Relaxed structures from a DFT study of a free-standing (111) film of 5 cation layers cut from polar orthorhombic (Pca21) ZrO2; polar axis c, 1×2 cell, with 3 × (OH⁻ added on the positive face and H⁺ added on the negative face) per 92 Å² cell

They can include metastable forms, forms that only their symmetry keeps from distorting, and reference structures, such as a clean host or a free molecule. Many lattices were held, and may come from another functional. Learned potentials proposed many of the starting structures, and made any amorphous part.

A film (6 H, 83 O and 40 Zr atoms), relaxed in r2SCAN+rVV10:
129
Lattice="7.1749 0 0 7.1432 12.7555 0 0 0 29.9" pbc="T T F"
H 11.151 9.316 6.991
H 5.505 4.104 7.28
H 9.275 11.823 7.268
O 11.781 9.597 7.66
O 9.301 11.002 7.782
O 5.517 4.849 7.893
O 8.839 5.59 8.092
O 0.798 0.38 8.164
O 12.547 12.214 8.164
O 3.695 2.674 8.269
O 7.4 9.047 8.348
O 10.99 7.054 8.547
Zr 7.256 11.246 8.773
O 6.936 2.713 8.892
Zr 3.526 4.94 8.886
Zr 5.319 1.373 9.032
Zr 5.49 8.209 9.05
Zr 1.901 1.757 9.05
Zr 7.355 4.742 9.146
Zr 10.987 11.07 9.129
Zr 8.913 7.793 9.167
O 6.924 6.736 9.535
O 3.407 0.336 9.558
O 10.023 9.332 9.843
O 9.164 3.768 9.917
O 12.797 10.136 9.908
O 8.261 11.464 10.438
O 6.054 0.259 10.517
O 4.601 5.12 10.522
O 9.333 6.456 10.649
O 4.49 2.283 10.941
O 1.625 1.431 11.052
O 5.161 7.785 11.058
O 7.852 8.634 11.09
O 7.167 4.635 11.265
O 10.947 11.171 11.325
Zr 3.569 0.495 11.786
Zr 7.097 6.852 11.803
Zr 9.023 10.124 11.832
Zr 8.825 3.381 12.049
Zr 5.314 3.773 12.011
Zr 12.464 9.748 12.037
Zr 7.252 0.189 12.103
Zr 10.776 6.579 12.098
O 6.812 10.967 12.532
O 6.989 2.307 12.606
O 3.221 4.564 12.568
O 10.571 8.678 12.585
O 9.171 12.139 12.836
O 5.566 5.776 12.898
O 5.112 0.368 13.076
O 8.618 6.732 13.134
O 2.782 2.008 13.222
O 6.281 8.351 13.278
O 8.081 4.113 13.981
O 8.766 9.759 13.98
O 11.676 10.491 13.975
O 5.178 3.396 14.058
O 10.861 6.673 14.34
O 7.324 0.3 14.356
Zr 10.618 8.816 14.719
Zr 7.047 2.426 14.756
Zr 12.56 12.092 14.846
Zr 8.975 5.711 14.874
Zr 8.853 11.715 14.903
Zr 5.266 5.377 14.965
Zr 7.194 8.602 15.035
Zr 3.598 2.207 15.063
O 3.363 0.124 15.23
O 6.92 6.514 15.305
O 3.382 4.291 15.599
O 6.972 10.672 15.574
O 5.493 1.399 15.793
O 9.075 7.778 15.791
O 1.562 2.215 15.919
O 5.129 8.603 15.905
O 6.398 4.001 16.187
O 9.97 10.368 16.163
O 8.208 12.422 16.943
O 8.788 5.438 17.019
O 4.575 6.062 16.954
O 12.357 11.815 16.996
O 3.672 2.286 17.338
O 7.252 8.684 17.327
Zr 3.448 4.445 17.7
Zr 7.03 10.844 17.688
Zr 1.794 1.322 17.828
Zr 5.361 7.734 17.766
Zr 5.248 1.006 17.941
Zr 8.819 7.403 17.913
Zr 7.183 4.264 17.986
Zr 10.739 10.649 17.979
O 6.949 2.135 18.128
O 10.521 8.499 18.123
O 6.934 6.318 18.53
O 10.539 12.671 18.588
O 9.037 3.431 18.71
O 12.601 9.807 18.696
O 8.74 10.494 18.834
O 5.177 4.171 18.858
O 13.631 12.41 19.128
O 10.007 6.017 19.164
O 1.607 1.121 19.949
O 4.584 1.729 19.928
O 5.16 7.481 19.919
O 8.157 8.054 19.959
O 7.3 4.408 20.337
O 10.823 10.694 20.321
Zr 5.335 3.444 20.739
Zr 6.953 6.472 20.655
Zr 8.894 9.837 20.742
Zr 3.455 0.064 20.783
Zr 8.77 2.962 20.783
Zr 12.341 9.37 20.767
Zr 10.69 6.348 20.963
Zr 14.17 12.716 21.01
O 3.291 4.097 21.136
O 6.868 10.418 21.058
O 6.893 2.136 21.487
O 10.487 8.422 21.546
O 5.309 5.511 21.587
O 8.859 11.829 21.556
O 12.314 12.525 21.774
O 8.731 6.204 21.974
O 2.7 1.629 22.153
O 6.379 8.027 22.156
H 8.678 6.947 22.589
H 3.208 1.929 22.909
H 5.907 7.587 22.87

A film (6 H, 83 O and 40 Zr atoms), relaxed in r2SCAN+rVV10:
129
Lattice="7.1749 0 0 7.1432 12.7555 0 0 0 30" pbc="T T F"
H 12.114 10.003 7.015
H 9.275 10.337 7.309
H 5.542 4.104 7.371
O 11.613 9.558 7.705
O 5.537 4.876 7.949
O 9.218 11.098 7.897
O 8.855 5.603 8.188
O 12.506 12.133 8.204
O 3.727 2.68 8.346
O 0.578 0.48 8.4
O 7.375 9.067 8.383
O 10.988 7.026 8.675
Zr 3.551 4.908 8.942
Zr 7.223 11.281 8.907
O 6.912 2.779 9.011
Zr 5.401 1.326 9.092
Zr 1.915 1.775 9.143
Zr 5.456 8.225 9.122
Zr 7.353 4.771 9.238
Zr 8.914 7.779 9.247
Zr 10.937 11.079 9.214
O 3.412 0.353 9.623
O 6.91 6.767 9.602
O 10.062 9.296 9.911
O 9.177 3.76 9.994
O 12.785 10.142 10
O 8.305 11.481 10.533
O 6.033 0.19 10.599
O 4.594 5.111 10.596
O 9.281 6.48 10.767
O 4.532 2.268 11.016
O 1.636 1.437 11.134
O 5.165 7.789 11.139
O 7.847 8.666 11.159
O 7.176 4.651 11.352
O 10.938 11.174 11.407
Zr 3.59 0.502 11.856
Zr 7.108 6.873 11.881
Zr 9.027 10.129 11.932
Zr 8.829 3.388 12.132
Zr 5.323 3.775 12.081
Zr 12.467 9.754 12.113
Zr 7.267 0.189 12.19
Zr 10.779 6.588 12.174
O 3.22 4.578 12.648
O 6.824 10.97 12.611
O 7.001 2.306 12.684
O 10.575 8.684 12.666
O 9.178 12.152 12.928
O 5.571 5.785 12.971
O 5.124 0.368 13.155
O 8.611 6.764 13.238
O 2.801 2.018 13.295
O 6.285 8.362 13.356
O 5.186 3.4 14.131
O 8.085 4.12 14.06
O 8.774 9.766 14.067
O 11.68 10.497 14.055
O 7.329 0.304 14.436
O 10.868 6.679 14.415
Zr 7.053 2.431 14.837
Zr 10.626 8.819 14.802
Zr 12.567 12.094 14.926
Zr 5.273 5.381 15.035
Zr 8.981 5.718 14.954
Zr 8.862 11.723 14.991
Zr 3.606 2.213 15.141
Zr 7.203 8.602 15.112
O 3.372 0.131 15.314
O 6.923 6.519 15.391
O 3.39 4.296 15.673
O 6.978 10.675 15.653
O 5.5 1.405 15.871
O 9.086 7.781 15.876
O 1.569 2.219 15.995
O 5.136 8.608 15.984
O 9.978 10.373 16.246
O 6.402 4.005 16.265
O 4.58 6.066 17.029
O 8.212 12.428 17.023
O 8.793 5.441 17.097
O 12.364 11.818 17.075
O 3.678 2.291 17.417
O 7.258 8.687 17.405
Zr 3.454 4.45 17.774
Zr 5.368 7.735 17.843
Zr 7.035 10.846 17.764
Zr 1.801 1.328 17.908
Zr 5.255 1.009 18.017
Zr 8.825 7.406 17.996
Zr 7.187 4.269 18.065
Zr 10.747 10.652 18.063
O 6.955 2.139 18.205
O 10.528 8.502 18.205
O 6.94 6.322 18.611
O 10.544 12.675 18.666
O 9.043 3.435 18.787
O 12.609 9.81 18.775
O 5.182 4.175 18.937
O 8.745 10.497 18.913
O 10.013 6.02 19.242
O 13.635 12.413 19.206
O 1.612 1.125 20.026
O 4.59 1.733 20.005
O 5.166 7.482 19.997
O 8.161 8.057 20.04
O 7.305 4.412 20.417
O 10.829 10.698 20.399
Zr 6.958 6.475 20.739
Zr 5.339 3.447 20.818
Zr 12.346 9.371 20.844
Zr 8.899 9.841 20.822
Zr 3.461 0.068 20.859
Zr 8.775 2.966 20.858
Zr 10.696 6.351 21.041
O 6.873 10.421 21.137
Zr 14.175 12.719 21.087
O 3.295 4.1 21.215
O 6.899 2.14 21.564
O 10.493 8.425 21.622
O 8.864 11.833 21.632
O 5.314 5.514 21.667
O 12.319 12.529 21.851
O 8.737 6.208 22.055
O 2.705 1.632 22.23
O 6.383 8.03 22.237
H 8.686 6.952 22.668
H 3.213 1.933 22.985
H 5.91 7.593 22.952

A film (6 H, 83 O and 40 Zr atoms), relaxed in r2SCAN+rVV10:
129
Lattice="7.1749 0 0 7.1432 12.7555 0 0 0 29.9" pbc="T T F"
H 11.153 9.32 7.007
H 5.513 4.114 7.284
H 9.276 11.834 7.292
O 11.783 9.6 7.675
O 9.305 11.009 7.799
O 5.522 4.856 7.9
O 8.843 5.597 8.106
O 0.795 0.384 8.183
O 12.557 12.215 8.183
O 3.7 2.679 8.278
O 7.404 9.052 8.362
O 10.991 7.06 8.563
Zr 7.261 11.24 8.787
O 6.935 2.719 8.912
Zr 3.531 4.94 8.892
Zr 5.32 1.377 9.046
Zr 1.902 1.761 9.062
Zr 5.492 8.211 9.065
Zr 10.995 11.074 9.145
Zr 7.357 4.75 9.158
Zr 8.918 7.798 9.186
O 6.928 6.744 9.549
O 3.406 0.34 9.564
O 9.166 3.774 9.925
O 10.022 9.34 9.86
O 12.8 10.137 9.925
O 4.603 5.126 10.527
O 8.245 11.47 10.462
O 6.025 0.272 10.551
O 9.331 6.468 10.671
O 4.479 2.297 10.95
O 1.625 1.434 11.062
O 5.162 7.79 11.072
O 7.848 8.647 11.112
O 7.17 4.644 11.275
O 10.948 11.178 11.34
Zr 3.576 0.503 11.794
Zr 7.102 6.86 11.819
Zr 9.028 10.13 11.855
Zr 5.314 3.783 12.016
Zr 7.251 0.195 12.115
Zr 8.828 3.388 12.057
Zr 10.779 6.589 12.117
Zr 12.465 9.751 12.056
O 6.987 2.315 12.61
O 3.223 4.571 12.576
O 10.574 8.684 12.604
O 6.802 10.98 12.561
O 9.174 12.143 12.849
O 5.567 5.782 12.909
O 5.104 0.384 13.102
O 2.783 2.013 13.23
O 8.621 6.743 13.151
O 6.275 8.356 13.299
O 8.084 4.12 13.986
O 8.767 9.762 13.999
O 11.668 10.498 13.997
O 5.178 3.403 14.064
O 7.325 0.308 14.364
O 10.863 6.677 14.358
Zr 10.624 8.814 14.748
Zr 7.042 2.437 14.755
Zr 8.976 5.718 14.892
Zr 8.849 11.719 14.911
Zr 12.56 12.095 14.856
Zr 5.271 5.382 14.981
Zr 3.604 2.214 15.066
Zr 7.192 8.599 15.058
O 3.356 0.131 15.253
O 6.926 6.515 15.312
O 3.385 4.297 15.612
O 6.967 10.673 15.584
O 5.492 1.404 15.798
O 9.08 7.782 15.817
O 1.566 2.223 15.908
O 5.123 8.604 15.944
O 6.405 4.001 16.193
O 9.963 10.379 16.184
O 8.176 12.431 16.948
O 8.782 5.443 17.03
O 4.604 6.061 16.972
O 12.363 11.824 17.018
O 7.252 8.685 17.342
O 3.671 2.287 17.35
Zr 3.447 4.463 17.715
Zr 7.029 10.833 17.693
Zr 1.779 1.34 17.787
Zr 5.374 7.721 17.832
Zr 5.249 1.017 17.939
Zr 7.173 4.285 18.007
Zr 8.817 7.397 17.956
Zr 10.744 10.644 17.986
O 6.955 2.118 18.122
O 10.514 8.524 18.162
O 6.955 6.31 18.588
O 10.505 12.69 18.557
O 9.03 3.43 18.713
O 12.61 9.821 18.716
O 5.16 4.104 18.843
O 8.743 10.544 18.865
O 10.039 6.027 19.162
O 13.613 12.398 19.173
O 1.594 1.116 19.943
O 8.121 8.123 19.943
O 4.627 1.637 19.989
O 5.164 7.489 19.953
O 7.25 4.348 20.311
O 10.86 10.789 20.369
Zr 3.364 0.106 20.689
Zr 5.339 3.462 20.75
Zr 8.891 9.831 20.75
Zr 8.76 3.008 20.782
Zr 7.019 6.453 20.793
Zr 12.329 9.333 20.775
Zr 7.104 0.005 20.988
Zr 10.597 6.34 21.034
O 3.307 4.024 21.125
O 6.818 10.48 21.21
O 6.903 2.095 21.505
O 10.451 8.515 21.497
O 5.29 5.451 21.57
O 8.846 11.87 21.557
O 8.735 6.153 21.79
O 12.285 12.629 22.001
O 2.654 1.618 22.145
O 6.24 8 22.17
H 12.234 11.933 22.664
H 3.236 1.973 22.82
H 6.775 8.334 22.893
